Relaxed structures from a DFT study of a Si vacancy near the interface of pseudomorphic Si0.75Ge0.25 on Si(001)

They can include metastable forms and reference structures, such as a clean host or a free molecule. Learned potentials proposed many of the starting structures, and made any amorphous part.

A periodic cell (Ge30Si209, charge -4), relaxed in r2SCAN:
239
Lattice="12.174 0 0 0 12.174 0 0 0 32.9198" pbc="T T T"
Si 7.919 0.571 0.715
Si 11.567 1.831 0.712
Si 3.042 3.007 0.731
Si 6.683 4.263 0.71
Ge 10.349 5.451 0.735
Si 1.836 6.66 0.73
Si 5.48 7.899 0.733
Ge 9.129 9.111 0.739
Ge 0.637 10.282 0.716
Si 4.275 11.537 0.742
Ge 0.018 0.001 2.112
Si 3.663 1.188 2.107
Ge 7.312 2.418 2.109
Si 10.974 3.607 2.13
Si 2.412 4.823 2.085
Si 6.116 6.078 2.088
Si 9.758 7.282 2.15
Si 1.239 8.448 2.139
Si 4.862 9.705 2.121
Si 8.474 10.946 2.123
Si 1.871 0.578 3.498
Si 5.473 1.764 3.493
Si 9.168 3.002 3.504
Si 0.611 4.241 3.488
Ge 4.255 5.462 3.469
Si 7.927 6.673 3.476
Si 11.593 7.853 3.51
Si 3.047 9.095 3.508
Si 6.676 10.306 3.506
Ge 10.315 11.536 3.527
Si 7.295 8.46 4.846
Si 9.726 1.216 4.918
Ge 1.221 2.402 4.904
Ge 4.873 3.591 4.913
Ge 8.556 4.843 4.904
Si 0.02 6.033 4.899
Si 3.617 7.271 4.89
Si 10.982 9.67 4.855
Si 2.472 10.938 4.859
Si 6.09 12.138 4.873
Si 7.896 0.605 6.249
Ge 9.151 9.036 6.237
Si 4.265 11.576 6.244
Si 11.539 1.793 6.3
Si 3.041 3.004 6.332
Si 6.716 4.22 6.296
Si 10.419 5.41 6.319
Si 1.836 6.616 6.284
Ge 5.479 7.809 6.277
Ge 0.625 10.323 6.256
Si 7.312 2.409 7.639
Si 1.217 8.447 7.613
Ge 4.881 9.734 7.639
Ge 8.544 10.937 7.639
Si 3.667 1.183 7.673
Si 11.02 3.594 7.726
Si 2.449 4.81 7.709
Si 6.057 5.96 7.721
Si 9.736 7.205 7.661
Si 0.002 12.167 7.662
Si 1.82 0.579 9.021
Si 5.501 1.837 9.018
Si 9.132 3.006 9.017
Si 7.907 6.616 9.007
Ge 11.578 7.856 9.049
Ge 3.008 9.073 9.04
Si 6.715 10.329 9.025
Si 10.379 11.545 9.046
Si 0.7 4.134 9.143
Si 4.263 5.28 9.143
Si 9.713 1.187 10.383
Si 8.488 4.818 10.382
Si 0.068 6.003 10.431
Ge 3.666 7.192 10.449
Ge 7.31 8.482 10.394
Si 10.968 9.727 10.432
Si 2.409 10.943 10.383
Ge 6.09 12.163 10.39
Si 1.416 2.313 10.566
Si 4.783 3.428 10.61
Ge 11.584 1.748 11.734
Si 7.917 0.65 11.793
Si 6.675 4.255 11.765
Ge 10.332 5.478 11.757
Si 5.466 7.95 11.816
Si 9.133 9.159 11.788
Si 0.632 10.3 11.776
Ge 4.093 11.924 11.777
Si 1.869 6.499 11.859
Si 3.224 2.268 12.338
Si 9.7 7.331 13.141
Si 1.271 8.446 13.114
Ge 4.817 9.895 13.117
Si 8.512 10.99 13.145
Si 7.304 2.478 13.168
Ge 10.99 3.628 13.189
Si 2.543 4.591 13.183
Si 6.071 6.098 13.156
Si 0.019 12.115 13.173
Si 1.921 0.817 14.246
Ge 5.248 1.928 14.297
Si 9.101 3.089 14.528
Si 0.667 4.278 14.542
Si 4.251 5.497 14.538
Si 7.89 6.73 14.517
Ge 11.558 7.963 14.5
Si 3.015 9.183 14.516
Si 6.683 10.43 14.52
Si 10.341 11.569 14.503
Si 2.436 11.123 15.729
Si 6.016 0.119 15.797
Ge 9.716 1.24 15.899
Ge 1.218 2.413 15.896
Si 4.906 3.695 15.896
Si 8.51 4.912 15.895
Ge 0.014 6.099 15.918
Si 3.655 7.356 15.868
Si 7.292 8.578 15.864
Si 10.945 9.799 15.902
Si 7.828 0.641 17.233
Si 5.477 7.958 17.24
Si 9.117 9.167 17.246
Si 0.642 10.451 17.178
Si 4.238 11.62 17.184
Si 11.552 1.853 17.302
Si 3.079 3.089 17.254
Si 6.696 4.308 17.272
Si 10.32 5.498 17.28
Si 1.867 6.75 17.276
Si 12.169 0.023 18.627
Si 3.655 1.248 18.602
Si 7.297 2.469 18.622
Si 10.942 3.681 18.643
Si 2.446 4.901 18.623
Si 6.089 6.136 18.621
Si 9.728 7.344 18.619
Si 1.23 8.606 18.575
Si 4.852 9.797 18.578
Si 8.487 10.996 18.6
Si 1.83 0.64 19.976
Si 5.473 1.851 19.982
Si 9.119 3.063 19.997
Si 0.611 4.297 19.981
Si 4.266 5.513 19.987
Si 7.909 6.736 19.992
Si 11.575 7.965 19.951
Si 3.045 9.177 19.965
Si 6.675 10.377 19.97
Si 10.329 11.587 19.969
Si 6.084 0.025 21.346
Si 9.736 1.234 21.35
Si 1.216 2.463 21.342
Si 4.868 3.678 21.347
Si 8.512 4.897 21.349
Si 0.001 6.131 21.33
Si 3.647 7.343 21.337
Si 7.292 8.557 21.348
Si 10.945 9.765 21.338
Si 2.435 10.989 21.345
Si 7.911 0.621 22.713
Si 11.566 1.844 22.708
Si 3.042 3.065 22.71
Si 6.692 4.279 22.715
Si 10.349 5.505 22.7
Si 1.824 6.724 22.704
Si 5.471 7.936 22.711
Si 9.125 9.151 22.71
Si 0.604 10.37 22.702
Si 4.26 11.586 22.713
Si 12.172 0.016 24.075
Si 3.65 1.236 24.076
Si 7.303 2.447 24.076
Si 10.956 3.672 24.068
Si 2.43 4.891 24.07
Si 6.08 6.104 24.075
Si 9.733 7.32 24.073
Si 1.211 8.542 24.072
Si 4.866 9.757 24.078
Si 8.521 10.971 24.081
Si 1.826 0.619 25.441
Si 5.479 1.833 25.442
Si 9.133 3.052 25.437
Si 0.608 4.272 25.438
Si 4.257 5.487 25.439
Si 7.911 6.701 25.44
Si 11.562 7.923 25.439
Si 3.04 9.142 25.439
Si 6.695 10.354 25.444
Si 10.35 11.575 25.444
Si 6.085 0.003 26.807
Si 9.74 1.225 26.808
Si 1.216 2.444 26.805
Si 4.867 3.657 26.804
Si 8.518 4.87 26.805
Si 12.17 6.093 26.806
Si 3.648 7.311 26.803
Si 7.305 8.524 26.807
Si 10.956 9.745 26.807
Si 2.434 10.965 26.807
Si 7.913 0.606 28.171
Si 11.569 1.828 28.174
Si 3.046 3.042 28.171
Si 6.694 4.253 28.172
Si 10.346 5.47 28.17
Si 1.826 6.696 28.17
Si 5.479 7.906 28.167
Si 9.132 9.129 28.173
Si 0.612 10.347 28.171
Si 4.261 11.563 28.175
Si 3.653 1.214 29.541
Si 7.299 2.424 29.54
Si 10.956 3.647 29.545
Si 2.437 4.867 29.534
Si 6.08 6.076 29.535
Si 9.735 7.294 29.533
Si 1.222 8.519 29.538
Si 4.873 9.729 29.532
Si 8.522 10.953 29.54
Si 0.005 12.171 29.537
Si 1.832 0.595 30.907
Si 5.478 1.812 30.916
Si 9.126 3.025 30.906
Si 0.618 4.251 30.903
Si 4.259 5.465 30.91
Si 7.906 6.682 30.896
Si 11.567 7.894 30.89
Si 3.058 9.111 30.904
Si 6.696 10.335 30.902
Si 10.355 11.56 30.9
Si 10.958 9.718 32.238
Si 9.742 1.199 32.278
Si 1.222 2.421 32.27
Si 4.859 3.636 32.28
Si 8.497 4.849 32.255
Si 0.023 6.08 32.262
Si 3.656 7.286 32.285
Si 7.28 8.497 32.261
Si 2.478 10.943 32.26
Si 6.089 12.152 32.279

A periodic cell (Ge30Si209, charge -4), relaxed in r2SCAN:
239
Lattice="12.174 0 0 0 12.174 0 0 0 32.9198" pbc="T T T"
Si 7.905 0.624 0.706
Si 11.554 1.88 0.714
Si 3.029 3.058 0.731
Si 6.669 4.311 0.709
Ge 10.335 5.504 0.742
Si 1.818 6.713 0.736
Si 5.457 7.953 0.729
Ge 9.108 9.161 0.737
Ge 0.615 10.337 0.717
Si 4.257 11.591 0.735
Ge 12.169 0.056 2.122
Si 3.646 1.242 2.105
Ge 7.298 2.468 2.107
Si 10.96 3.659 2.134
Si 2.395 4.877 2.087
Si 6.091 6.134 2.077
Si 1.218 8.512 2.143
Si 4.84 9.768 2.116
Si 8.456 11.007 2.116
Si 9.741 7.343 2.154
Si 1.851 0.648 3.499
Si 5.453 1.833 3.49
Si 9.151 3.059 3.505
Si 0.592 4.312 3.491
Ge 4.235 5.531 3.469
Si 7.893 6.743 3.461
Si 11.568 7.942 3.521
Si 3.024 9.179 3.507
Si 6.65 10.396 3.494
Ge 10.281 11.606 3.537
Si 7.28 8.555 4.812
Si 6.062 0.046 4.884
Si 9.687 1.28 4.941
Ge 1.196 2.471 4.905
Ge 4.849 3.658 4.912
Ge 8.515 4.909 4.877
Si 12.168 6.118 4.892
Si 3.597 7.356 4.875
Si 10.966 9.764 4.885
Si 2.454 11.024 4.873
Ge 5.469 7.929 6.236
Ge 9.111 9.124 6.235
Si 7.844 0.697 6.286
Si 11.514 1.86 6.301
Si 3.011 3.094 6.332
Si 6.693 4.288 6.294
Si 10.363 5.5 6.276
Si 1.812 6.724 6.27
Ge 0.614 10.446 6.293
Si 4.237 11.685 6.267
Si 6.066 6.089 7.646
Si 9.706 7.287 7.642
Si 1.202 8.554 7.623
Ge 4.864 9.833 7.631
Si 0.016 0.123 7.738
Si 3.628 1.295 7.711
Si 7.23 2.493 7.705
Si 10.936 3.682 7.655
Si 2.413 4.919 7.676
Ge 8.514 11.018 7.654
Si 9.106 3.058 9.015
Si 0.583 4.269 9.03
Si 4.272 5.48 9.024
Si 7.892 6.679 8.997
Ge 11.543 7.941 9.022
Ge 2.995 9.217 9.047
Si 6.678 10.416 9.048
Si 1.818 0.806 9.15
Si 5.38 2.005 9.126
Si 10.366 11.606 9.052
Ge 6.059 0.105 10.414
Si 9.709 1.231 10.386
Si 8.484 4.867 10.375
Si 0.043 6.098 10.38
Ge 3.627 7.304 10.416
Ge 7.29 8.538 10.397
Si 10.952 9.78 10.427
Si 2.36 11.072 10.416
Si 1.337 2.681 10.607
Si 4.658 3.778 10.611
Ge 11.593 1.78 11.733
Si 6.664 4.3 11.739
Ge 10.349 5.483 11.736
Si 7.928 0.653 11.801
Si 1.906 6.365 11.78
Si 5.467 7.916 11.807
Si 9.136 9.159 11.786
Si 0.638 10.263 11.787
Ge 4.144 11.785 11.832
Si 2.713 3.959 12.485
Si 7.287 2.481 13.129
Si 9.714 7.316 13.13
Si 1.305 8.342 13.058
Si 8.525 10.976 13.15
Si 3.494 1.562 13.184
Ge 10.967 3.617 13.196
Si 6.081 6.078 13.172
Ge 4.842 9.803 13.165
Si 0.036 12.097 13.157
Si 0.859 4.117 14.274
Si 4.178 5.261 14.308
Si 1.856 0.539 14.521
Ge 5.457 1.812 14.535
Si 9.083 3.056 14.524
Si 7.918 6.689 14.51
Ge 11.606 7.882 14.47
Si 3.028 9.028 14.514
Si 6.728 10.346 14.539
Si 10.372 11.527 14.502
Ge 0.126 5.933 15.769
Si 3.674 7.136 15.761
Ge 9.725 1.197 15.892
Ge 1.218 2.386 15.89
Si 4.904 3.683 15.899
Si 8.527 4.87 15.893
Si 7.321 8.5 15.879
Si 10.973 9.718 15.883
Si 2.44 10.874 15.865
Si 6.093 12.132 15.911
Si 10.403 5.416 17.203
Si 1.893 6.641 17.221
Si 5.468 7.838 17.18
Si 9.151 9.095 17.243
Si 4.256 11.507 17.24
Si 7.892 0.564 17.288
Si 11.566 1.8 17.298
Si 3.092 3.02 17.253
Si 6.718 4.252 17.27
Si 0.62 10.317 17.25
Si 3.67 1.179 18.604
Si 7.316 2.414 18.627
Si 10.961 3.628 18.634
Si 2.462 4.833 18.618
Si 6.106 6.072 18.616
Si 9.785 7.254 18.578
Si 1.244 8.47 18.583
Si 4.873 9.668 18.578
Si 8.536 10.911 18.625
Si 0.009 12.136 18.627
Si 1.843 0.583 19.977
Si 5.488 1.793 19.98
Si 9.139 3.017 19.995
Si 0.627 4.239 19.98
Si 4.281 5.454 19.983
Si 7.947 6.672 19.961
Si 11.592 7.878 19.961
Si 3.055 9.093 19.964
Si 6.697 10.295 19.962
Si 10.359 11.529 19.99
Si 1.23 2.41 21.343
Si 4.881 3.625 21.345
Si 8.53 4.85 21.345
Si 0.014 6.063 21.344
Si 3.665 7.279 21.345
Si 7.326 8.489 21.339
Si 10.975 9.7 21.339
Si 2.45 10.925 21.334
Si 6.1 12.133 21.331
Si 9.752 1.188 21.35
Si 7.92 0.581 22.704
Si 11.578 1.807 22.71
Si 3.052 3.027 22.709
Si 6.704 4.242 22.71
Si 10.358 5.462 22.708
Si 1.837 6.68 22.71
Si 5.494 7.891 22.704
Si 9.146 9.109 22.708
Si 0.623 10.326 22.704
Si 4.272 11.543 22.702
Si 3.661 1.198 24.068
Si 7.311 2.412 24.07
Si 10.964 3.636 24.074
Si 2.441 4.853 24.074
Si 6.093 6.069 24.075
Si 9.747 7.286 24.077
Si 1.227 8.506 24.076
Si 4.882 9.72 24.069
Si 8.534 10.937 24.074
Si 0.011 12.154 24.072
Si 1.833 0.601 25.437
Si 5.483 1.816 25.437
Si 9.135 3.031 25.437
Si 0.613 4.255 25.441
Si 4.265 5.47 25.44
Si 7.919 6.685 25.441
Si 11.571 7.906 25.441
Si 3.053 9.124 25.437
Si 6.704 10.338 25.439
Si 10.356 11.558 25.44
Si 9.744 1.211 26.806
Si 1.221 2.43 26.804
Si 4.872 3.643 26.802
Si 8.522 4.857 26.804
Si 0.001 6.081 26.807
Si 3.655 7.299 26.803
Si 7.309 8.513 26.805
Si 10.96 9.733 26.806
Si 2.44 10.952 26.803
Si 6.09 12.166 26.803
Si 7.912 0.611 28.169
Si 11.567 1.833 28.172
Si 3.045 3.048 28.17
Si 6.692 4.259 28.171
Si 10.345 5.477 28.169
Si 1.827 6.702 28.17
Si 5.479 7.913 28.167
Si 9.131 9.135 28.171
Si 0.612 10.353 28.168
Si 4.26 11.57 28.172
Si 0.002 0.007 29.534
Si 3.65 1.225 29.538
Si 7.297 2.436 29.54
Si 10.954 3.659 29.544
Si 2.434 4.878 29.535
Si 6.077 6.087 29.535
Si 9.73 7.305 29.532
Si 1.217 8.53 29.537
Si 4.868 9.74 29.53
Si 8.518 10.964 29.539
Si 1.823 0.624 30.904
Si 5.47 1.841 30.912
Si 9.12 3.056 30.905
Si 0.61 4.28 30.905
Si 4.25 5.495 30.911
Si 7.897 6.711 30.897
Si 11.557 7.922 30.891
Si 3.045 9.141 30.902
Si 6.686 10.363 30.899
Si 10.346 11.588 30.898
Si 10.944 9.751 32.237
Si 6.078 0.012 32.274
Si 9.736 1.235 32.275
Si 1.213 2.454 32.27
Si 4.85 3.668 32.278
Si 8.489 4.884 32.257
Si 0.012 6.114 32.264
Si 3.639 7.322 32.285
Si 7.266 8.531 32.259
Si 2.462 10.978 32.258

A periodic cell (Ge30Si209, charge -3, net moment 1 μB), relaxed in r2SCAN:
239
Lattice="12.174 0 0 0 12.174 0 0 0 32.9198" pbc="T T T"
Si 7.918 0.572 0.716
Si 11.567 1.83 0.713
Si 3.042 3.007 0.731
Si 6.684 4.263 0.711
Ge 10.349 5.451 0.735
Si 1.836 6.66 0.729
Si 5.479 7.899 0.733
Ge 9.129 9.111 0.739
Ge 0.637 10.283 0.716
Si 4.275 11.537 0.742
Ge 0.019 0 2.112
Si 3.663 1.189 2.107
Ge 7.312 2.419 2.11
Si 10.974 3.607 2.13
Si 2.413 4.824 2.085
Si 6.116 6.079 2.088
Si 9.759 7.281 2.149
Si 1.24 8.449 2.137
Si 4.863 9.706 2.121
Si 8.475 10.947 2.123
Si 1.871 0.578 3.498
Si 5.473 1.764 3.493
Si 9.168 3.003 3.505
Si 0.611 4.241 3.488
Ge 4.256 5.462 3.47
Si 7.927 6.673 3.476
Si 11.594 7.853 3.509
Si 3.048 9.095 3.507
Si 6.676 10.306 3.506
Ge 10.316 11.536 3.526
Si 7.296 8.461 4.847
Si 9.727 1.216 4.918
Ge 1.221 2.403 4.904
Ge 4.874 3.591 4.913
Ge 8.557 4.844 4.904
Si 0.022 6.034 4.899
Si 3.618 7.272 4.889
Si 10.982 9.67 4.855
Si 2.472 10.938 4.859
Si 6.09 12.139 4.873
Si 7.897 0.606 6.249
Ge 9.151 9.037 6.236
Si 4.265 11.576 6.243
Si 11.539 1.794 6.3
Si 3.042 3.004 6.331
Si 6.716 4.221 6.295
Si 10.42 5.41 6.318
Si 1.837 6.616 6.284
Ge 5.479 7.81 6.277
Ge 0.625 10.323 6.256
Si 7.313 2.41 7.639
Si 1.218 8.448 7.613
Ge 4.881 9.734 7.638
Ge 8.544 10.938 7.638
Si 3.667 1.183 7.672
Si 11.021 3.595 7.726
Si 2.45 4.811 7.709
Si 6.058 5.961 7.72
Si 9.738 7.206 7.66
Si 0.003 12.168 7.662
Si 1.821 0.579 9.021
Si 5.502 1.838 9.018
Si 9.132 3.006 9.017
Si 7.908 6.616 9.007
Ge 11.578 7.856 9.049
Ge 3.009 9.073 9.04
Si 6.715 10.33 9.024
Si 10.379 11.545 9.045
Si 0.7 4.135 9.143
Si 4.264 5.281 9.143
Si 9.714 1.188 10.383
Si 8.489 4.819 10.382
Si 0.069 6.004 10.431
Ge 3.667 7.193 10.448
Ge 7.311 8.483 10.394
Si 10.969 9.728 10.432
Si 2.41 10.944 10.383
Ge 6.091 12.164 10.389
Si 1.417 2.313 10.567
Si 4.784 3.429 10.609
Ge 11.584 1.749 11.735
Si 7.918 0.65 11.792
Si 6.676 4.256 11.765
Ge 10.332 5.478 11.757
Si 5.467 7.95 11.815
Si 9.134 9.159 11.788
Si 0.633 10.301 11.777
Ge 4.096 11.923 11.775
Si 1.869 6.5 11.859
Si 3.225 2.267 12.341
Si 9.7 7.332 13.141
Si 1.271 8.447 13.115
Ge 4.817 9.895 13.117
Si 8.513 10.991 13.144
Si 7.304 2.478 13.166
Ge 10.99 3.629 13.19
Si 2.542 4.592 13.183
Si 6.071 6.098 13.157
Si 0.019 12.116 13.173
Si 1.919 0.818 14.249
Ge 5.249 1.928 14.298
Si 9.101 3.089 14.528
Si 0.666 4.278 14.543
Si 4.25 5.497 14.538
Si 7.89 6.73 14.517
Ge 11.558 7.963 14.5
Si 3.015 9.183 14.516
Si 6.684 10.431 14.519
Si 10.342 11.57 14.502
Si 2.436 11.123 15.73
Si 6.016 0.119 15.797
Ge 9.716 1.241 15.899
Ge 1.217 2.415 15.898
Si 4.905 3.697 15.897
Si 8.51 4.912 15.895
Ge 0.013 6.099 15.919
Si 3.655 7.357 15.868
Si 7.291 8.579 15.864
Si 10.946 9.799 15.902
Si 7.828 0.64 17.232
Si 5.477 7.959 17.24
Si 9.117 9.167 17.246
Si 0.642 10.451 17.178
Si 4.237 11.62 17.185
Si 11.551 1.853 17.302
Si 3.078 3.089 17.255
Si 6.695 4.308 17.272
Si 10.32 5.498 17.28
Si 1.866 6.75 17.276
Si 12.169 0.024 18.627
Si 3.655 1.248 18.603
Si 7.297 2.468 18.622
Si 10.941 3.681 18.644
Si 2.445 4.902 18.623
Si 6.088 6.136 18.621
Si 9.727 7.344 18.619
Si 1.229 8.606 18.576
Si 4.852 9.797 18.579
Si 8.487 10.996 18.6
Si 1.83 0.64 19.976
Si 5.472 1.85 19.982
Si 9.118 3.062 19.997
Si 0.61 4.297 19.982
Si 4.266 5.512 19.988
Si 7.908 6.735 19.992
Si 11.575 7.964 19.951
Si 3.044 9.176 19.966
Si 6.674 10.377 19.97
Si 10.329 11.586 19.969
Si 6.083 0.024 21.346
Si 9.735 1.233 21.349
Si 1.216 2.462 21.343
Si 4.867 3.677 21.347
Si 8.512 4.896 21.349
Si 0 6.13 21.33
Si 3.646 7.342 21.337
Si 7.291 8.557 21.348
Si 10.944 9.764 21.338
Si 2.434 10.988 21.345
Si 7.911 0.62 22.713
Si 11.566 1.843 22.708
Si 3.041 3.064 22.71
Si 6.691 4.278 22.716
Si 10.349 5.504 22.7
Si 1.823 6.723 22.704
Si 5.47 7.935 22.712
Si 9.124 9.15 22.71
Si 0.603 10.369 22.702
Si 4.26 11.585 22.713
Si 12.172 0.016 24.075
Si 3.649 1.235 24.076
Si 7.303 2.446 24.076
Si 10.955 3.671 24.068
Si 2.429 4.89 24.07
Si 6.079 6.103 24.076
Si 9.732 7.319 24.073
Si 1.21 8.542 24.073
Si 4.865 9.756 24.078
Si 8.52 10.97 24.082
Si 1.825 0.618 25.441
Si 5.478 1.832 25.441
Si 9.132 3.051 25.437
Si 0.608 4.271 25.438
Si 4.256 5.486 25.439
Si 7.91 6.7 25.44
Si 11.561 7.922 25.439
Si 3.039 9.141 25.439
Si 6.694 10.353 25.444
Si 10.349 11.574 25.444
Si 6.084 0.003 26.807
Si 9.74 1.224 26.809
Si 1.216 2.443 26.806
Si 4.867 3.656 26.804
Si 8.517 4.87 26.805
Si 12.169 6.092 26.806
Si 3.648 7.31 26.803
Si 7.304 8.523 26.806
Si 10.956 9.744 26.808
Si 2.434 10.964 26.806
Si 7.912 0.605 28.171
Si 11.568 1.827 28.175
Si 3.046 3.041 28.171
Si 6.693 4.253 28.172
Si 10.345 5.47 28.17
Si 1.826 6.695 28.17
Si 5.478 7.906 28.166
Si 9.131 9.128 28.173
Si 0.612 10.346 28.171
Si 4.26 11.563 28.175
Si 3.653 1.214 29.541
Si 7.299 2.424 29.54
Si 10.956 3.646 29.546
Si 2.437 4.867 29.534
Si 6.08 6.076 29.535
Si 9.735 7.294 29.533
Si 1.222 8.518 29.538
Si 4.874 9.728 29.531
Si 8.522 10.953 29.54
Si 0.005 12.17 29.537
Si 1.832 0.594 30.907
Si 5.477 1.812 30.915
Si 9.126 3.024 30.906
Si 0.618 4.251 30.903
Si 4.259 5.465 30.909
Si 7.906 6.682 30.896
Si 11.567 7.894 30.89
Si 3.058 9.111 30.903
Si 6.695 10.335 30.902
Si 10.355 11.559 30.9
Si 10.958 9.719 32.239
Si 9.742 1.199 32.279
Si 1.222 2.421 32.27
Si 4.859 3.636 32.28
Si 8.497 4.849 32.255
Si 0.023 6.081 32.262
Si 3.657 7.286 32.285
Si 7.281 8.498 32.262
Si 2.478 10.942 32.26
Si 6.089 12.152 32.279

A periodic cell (Ge30Si209, charge -3, net moment 1 μB), relaxed in r2SCAN:
239
Lattice="12.174 0 0 0 12.174 0 0 0 32.9198" pbc="T T T"
Si 7.938 0.61 0.711
Si 11.582 1.861 0.711
Si 3.057 3.038 0.731
Si 6.705 4.293 0.718
Ge 10.366 5.489 0.745
Si 1.847 6.688 0.731
Si 5.493 7.929 0.734
Ge 9.142 9.146 0.737
Ge 0.645 10.316 0.711
Si 4.287 11.574 0.732
Ge 0.04 0.037 2.113
Si 3.684 1.224 2.106
Ge 7.346 2.453 2.12
Si 10.999 3.641 2.131
Si 2.435 4.857 2.088
Si 6.143 6.115 2.092
Si 1.251 8.487 2.131
Si 4.882 9.752 2.108
Si 8.508 10.995 2.116
Si 9.782 7.332 2.156
Si 1.89 0.624 3.498
Si 5.498 1.806 3.49
Si 9.207 3.036 3.521
Si 0.633 4.281 3.49
Ge 4.282 5.5 3.47
Si 7.957 6.712 3.484
Si 11.61 7.923 3.523
Si 3.062 9.148 3.485
Si 6.703 10.364 3.479
Ge 10.344 11.586 3.539
Si 7.333 8.534 4.816
Si 6.127 0.009 4.864
Ge 1.247 2.448 4.912
Ge 4.901 3.629 4.916
Ge 8.604 4.881 4.915
Si 0.03 6.088 4.882
Si 3.641 7.333 4.859
Si 11.029 9.751 4.895
Si 2.492 10.983 4.852
Si 9.784 1.261 4.954
Si 7.933 0.648 6.248
Si 1.847 6.697 6.234
Ge 5.512 7.897 6.222
Ge 9.172 9.099 6.236
Si 4.292 11.621 6.215
Si 3.065 3.059 6.334
Si 6.756 4.253 6.292
Si 10.469 5.442 6.342
Ge 0.671 10.445 6.319
Si 11.599 1.851 6.361
Si 3.688 1.208 7.65
Si 2.426 4.904 7.649
Si 6.103 6.059 7.635
Si 9.75 7.254 7.64
Si 1.229 8.51 7.596
Ge 4.907 9.793 7.621
Si 7.376 2.445 7.653
Ge 8.599 11.002 7.657
Si 0.145 0.137 7.806
Si 11.126 3.661 7.795
Si 5.515 1.872 8.968
Si 9.204 3.036 9.034
Si 4.279 5.427 8.973
Si 7.919 6.645 8.984
Ge 11.568 7.928 9.018
Ge 3.023 9.133 9.015
Si 6.742 10.373 9.019
Si 10.447 11.63 9.069
Si 1.98 0.84 9.238
Si 0.839 4.176 9.239
Si 4.59 3.541 10.34
Ge 6.149 0.05 10.387
Si 9.897 1.275 10.443
Si 8.407 4.811 10.362
Si 0.009 6.064 10.367
Ge 3.629 7.231 10.405
Ge 7.309 8.497 10.38
Si 10.97 9.777 10.422
Si 2.411 10.997 10.359
Si 2.245 2.767 11.075
Ge 11.905 1.901 11.732
Si 6.51 4.187 11.684
Ge 10.278 5.472 11.724
Si 8.018 0.654 11.777
Si 1.762 6.651 11.803
Si 5.472 7.848 11.778
Si 9.135 9.158 11.774
Si 0.625 10.366 11.772
Ge 4.23 11.573 11.774
Si 3.389 1.319 12.907
Si 2.311 4.658 12.916
Si 7.239 2.442 13.089
Si 6.019 6.004 13.116
Si 9.661 7.31 13.118
Si 1.215 8.523 13.108
Si 8.505 10.967 13.141
Ge 10.904 3.61 13.166
Ge 4.859 9.687 13.166
Si 12.144 12.15 13.157
Ge 5.307 1.82 14.374
Si 4.118 5.379 14.378
Si 1.811 0.543 14.474
Si 9.015 3.065 14.501
Si 0.599 4.262 14.472
Si 7.843 6.671 14.483
Ge 11.519 7.932 14.487
Si 2.989 9.089 14.535
Si 6.697 10.346 14.527
Si 10.323 11.54 14.502
Si 4.8 3.657 15.836
Si 3.598 7.22 15.819
Si 5.994 12.168 15.835
Ge 9.662 1.214 15.873
Ge 1.187 2.403 15.857
Si 8.461 4.875 15.88
Ge 12.157 6.056 15.903
Si 7.269 8.498 15.868
Si 10.904 9.753 15.904
Si 2.4 10.929 15.879
Si 7.804 0.59 17.238
Si 6.626 4.256 17.218
Si 5.422 7.875 17.2
Si 0.571 10.343 17.249
Si 4.215 11.54 17.241
Si 11.517 1.82 17.267
Si 3.026 3.037 17.251
Si 10.283 5.455 17.262
Si 1.826 6.688 17.274
Si 9.085 9.107 17.25
Si 3.621 1.203 18.607
Si 7.245 2.432 18.596
Si 10.91 3.641 18.626
Si 2.408 4.852 18.626
Si 6.04 6.076 18.599
Si 9.7 7.289 18.62
Si 1.191 8.518 18.616
Si 4.828 9.706 18.589
Si 8.458 10.942 18.6
Si 12.131 12.165 18.617
Si 1.791 0.604 19.974
Si 5.439 1.816 19.98
Si 9.078 3.028 19.972
Si 0.572 4.254 19.981
Si 4.23 5.471 19.986
Si 7.869 6.683 19.974
Si 11.535 7.901 19.975
Si 3.013 9.126 19.98
Si 6.648 10.321 19.97
Si 10.297 11.552 19.966
Si 9.7 1.205 21.337
Si 1.187 2.429 21.343
Si 4.842 3.644 21.348
Si 8.486 4.859 21.34
Si 12.146 6.081 21.346
Si 3.623 7.3 21.347
Si 7.271 8.509 21.344
Si 10.922 9.731 21.335
Si 2.409 10.955 21.342
Si 6.055 12.159 21.335
Si 7.882 0.594 22.705
Si 11.533 1.818 22.702
Si 3.014 3.04 22.709
Si 6.669 4.252 22.712
Si 10.318 5.47 22.704
Si 1.799 6.693 22.711
Si 5.45 7.907 22.713
Si 9.102 9.121 22.706
Si 0.579 10.344 22.701
Si 4.234 11.563 22.709
Si 3.633 1.217 24.075
Si 7.285 2.425 24.072
Si 10.935 3.647 24.071
Si 2.415 4.868 24.075
Si 6.067 6.082 24.076
Si 9.719 7.298 24.072
Si 1.196 8.523 24.073
Si 4.85 9.738 24.074
Si 8.503 10.949 24.074
Si 12.152 12.171 24.07
Si 1.807 0.609 25.437
Si 5.462 1.823 25.44
Si 9.113 3.037 25.438
Si 0.59 4.26 25.438
Si 4.244 5.476 25.44
Si 7.898 6.691 25.44
Si 11.547 7.911 25.438
Si 3.026 9.132 25.438
Si 6.679 10.345 25.441
Si 10.331 11.563 25.439
Si 6.078 0 26.806
Si 9.732 1.217 26.807
Si 1.209 2.438 26.805
Si 4.862 3.652 26.805
Si 8.511 4.865 26.804
Si 12.165 6.088 26.805
Si 3.644 7.307 26.802
Si 7.298 8.52 26.805
Si 10.949 9.739 26.805
Si 2.427 10.961 26.804
Si 7.906 0.611 28.172
Si 11.561 1.83 28.172
Si 3.04 3.046 28.171
Si 6.688 4.26 28.172
Si 10.34 5.475 28.169
Si 1.823 6.699 28.169
Si 5.474 7.912 28.167
Si 9.125 9.133 28.172
Si 0.606 10.35 28.169
Si 4.254 11.568 28.173
Si 0.008 0.005 29.533
Si 3.657 1.225 29.541
Si 7.305 2.438 29.541
Si 10.96 3.657 29.543
Si 2.442 4.877 29.535
Si 6.084 6.088 29.537
Si 9.738 7.304 29.532
Si 1.226 8.528 29.535
Si 4.876 9.74 29.531
Si 8.524 10.963 29.538
Si 1.835 0.613 30.904
Si 5.483 1.833 30.914
Si 9.133 3.048 30.906
Si 0.623 4.268 30.902
Si 4.265 5.483 30.913
Si 7.911 6.703 30.898
Si 11.571 7.911 30.889
Si 3.061 9.128 30.902
Si 6.699 10.355 30.902
Si 10.358 11.578 30.896
Si 10.969 9.742 32.234
Si 6.104 0.007 32.276
Si 9.758 1.226 32.273
Si 1.236 2.444 32.269
Si 4.877 3.661 32.285
Si 8.514 4.878 32.261
Si 0.035 6.103 32.262
Si 3.668 7.309 32.287
Si 7.292 8.524 32.262
Si 2.487 10.966 32.255
